Relaxed structures from a DFT study of Pt on Si's site in SiO2 (P3221)

They can include metastable forms, forms that only their symmetry keeps from distorting, and reference structures, such as a clean host or a free molecule. Many lattices were held, and may come from another functional. Learned potentials proposed many of the starting structures, and made any amorphous part.

A supercell with the defect (96 O, 1 Pt and 47 Si atoms, charge +1, net moment 3 μB), relaxed in HSE06:
144
Lattice="-12.2981 4.2602 0 -2.4596 -12.7805 0 7.3788 4.2602 10.8321" pbc="T T T"
Si -6.081 -10.497 0.021
Pt -13.526 -6.38 0.001
Si -8.511 -6.324 0.029
Si -6.091 -2.006 0.011
Si -1.12 -1.95 0.004
O -2.177 -6.137 0.506
O -9.575 -1.806 0.643
O -4.632 -1.765 0.649
O -7.053 2.545 0.621
O -4.643 -10.2 0.702
O -7.064 -6.064 0.674
O -11.984 2.609 0.679
O -12.055 -6.989 0.876
O -12.049 -2.587 1.09
O -2.148 -2.437 1.141
O -9.516 1.836 1.095
O -9.454 -6.917 1.205
O -4.61 -6.769 1.192
O -7.103 -2.492 1.169
O -4.622 1.747 1.162
O -2.152 -10.515 1.594
Si -1.198 -6.534 1.729
Si -8.56 -2.265 1.81
Si -3.602 -2.234 1.796
Si -6.08 2.014 1.797
Si -10.946 2.057 1.788
Si -6.058 -6.526 1.854
Si -3.762 -10.577 1.981
Si -10.834 -6.824 1.984
O -4.099 -3.619 2.446
O -6.649 0.649 2.422
O -11.448 0.652 2.386
O -6.55 -7.898 2.537
O -1.755 -7.858 2.459
O -9.086 -3.637 2.47
O -1.692 0.743 2.489
O -10.969 -5.447 2.78
O -1.11 -5.322 2.784
O -8.667 4.681 2.891
O -5.975 -5.377 2.98
O -8.487 -1.129 2.952
O -3.509 -1.113 2.954
O 1.47 -1.104 2.966
O -5.974 3.114 2.967
O -3.789 -9.472 3.138
Si -10.085 -4.312 3.534
Si -0.135 -4.253 3.489
Si -5.052 -4.214 3.602
Si -7.553 0.011 3.595
Si -2.589 0.016 3.629
Si -7.511 -8.548 3.658
Si -2.663 -8.427 3.668
Si -9.918 4.186 3.798
O -11.147 -3.258 4.129
O -6.009 -3.069 4.207
O -1.026 -3.093 4.153
O -8.468 -7.413 4.28
O -3.509 -7.236 4.307
O -8.5 1.13 4.271
O -3.555 1.091 4.33
O 1.46 1.163 4.256
O 0.743 -4.968 4.635
O -9.198 -4.954 4.719
O -6.582 -0.581 4.745
O -1.556 -0.591 4.704
O -1.714 -9.143 4.753
O -4.13 -4.768 4.805
O -4.174 3.585 4.847
O -9.214 3.529 5.077
Si 1.206 -6.37 5.265
Si -1.048 -1.987 5.323
Si -8.594 -6.275 5.412
Si -6.062 -1.965 5.38
Si 1.303 2.28 5.416
Si -3.616 -6.138 5.469
Si -8.561 2.136 5.53
Si -3.637 2.209 5.489
O -9.562 -2.012 5.748
O -4.605 -1.76 6.04
O 0.41 -1.808 5.982
O -7.15 -5.969 6.06
O -2.17 -5.93 6.136
O -7.088 2.369 6.121
O -2.186 2.45 6.132
O 2.738 2.56 6.09
O 0.281 -6.758 6.526
O -2.071 -2.452 6.467
O -7.089 -2.443 6.534
O -4.657 -6.677 6.574
O 0.295 1.741 6.552
O -7.117 6.005 6.585
O 2.791 -2.691 6.707
O -4.626 1.686 6.656
Si -8.612 -2.257 7.015
Si -3.52 -2.276 7.115
Si -6.119 -6.458 7.2
Si -1.151 -6.53 7.229
Si 1.31 -2.305 7.228
Si 3.741 2.039 7.243
Si -6.07 1.968 7.299
Si -1.136 1.963 7.252
O -3.906 -3.763 7.646
O -1.67 -7.936 7.819
O 3.53 -5.183 7.924
O 0.705 -3.651 7.857
O -9.028 -3.556 7.862
O -1.593 0.572 7.926
O 3.211 0.677 7.907
O -4.134 4.951 7.885
O -6.589 0.623 8.056
O -6.002 -5.287 8.323
O -3.451 -1.224 8.338
O 1.369 -1.143 8.346
O -1.061 3.089 8.402
O -6.011 3.168 8.367
O 3.867 3.176 8.381
O -1.051 -5.487 8.454
Si -4.865 -4.275 8.821
Si 4.443 -4.242 8.829
Si 2.351 -8.471 9.014
Si -0.163 -4.288 9.046
Si -2.569 -0.068 9.034
Si 2.269 0.008 9.027
Si -0.12 4.241 9.01
Si -5.05 4.277 9.03
O -5.564 -2.83 9.235
O 3.622 -3.13 9.62
O -1.044 5.398 9.641
O 1.434 -7.338 9.691
O -1.108 -3.151 9.677
O -3.548 1.053 9.654
O 1.321 1.121 9.693
O -5.947 5.416 9.72
O 4.936 -5.35 9.963
O -4.064 -4.877 10.067
O -4.117 3.581 10.143
O 5.779 3.686 10.146
O 0.796 -4.85 10.216
O 3.198 -0.623 10.189
O 0.811 3.643 10.182
O -1.727 -0.694 10.266
Si 3.694 -2.019 10.803
Si -3.629 2.195 10.798
Si -1.107 6.534 10.776
